Relaxed surfaces of V2InN (P63/mmc)

Miller indices refer to the conventional cell with roughly a = 3.0 Å, c = 13.4 Å. A slab's termination, or an adsorbate's site, needn't be the most stable one. Unless it was free, the lattice is the bulk crystal's, which may come from another functional.

A (0001) slab (4 In, 4 N and 8 V atoms), relaxed in r2SCAN:
16
Lattice="3.1016 0 0 0 5.3721 0 0 0 27.6412" pbc="T T F"
In 1.551 1.281 7.289
V 0 1.718 9.611
V 1.551 4.426 9.581
N 0 5.331 10.517
N 1.551 2.631 10.558
V 1.551 0.844 11.511
V 0 3.541 11.486
In 0 1.741 13.825
In 1.551 4.427 13.819
V 0 3.525 16.133
V 1.551 0.85 16.158
N 1.551 2.639 17.127
N 0 5.312 17.085
V 1.551 4.399 18.032
V 0 1.735 18.063
In 0 3.965 20.354
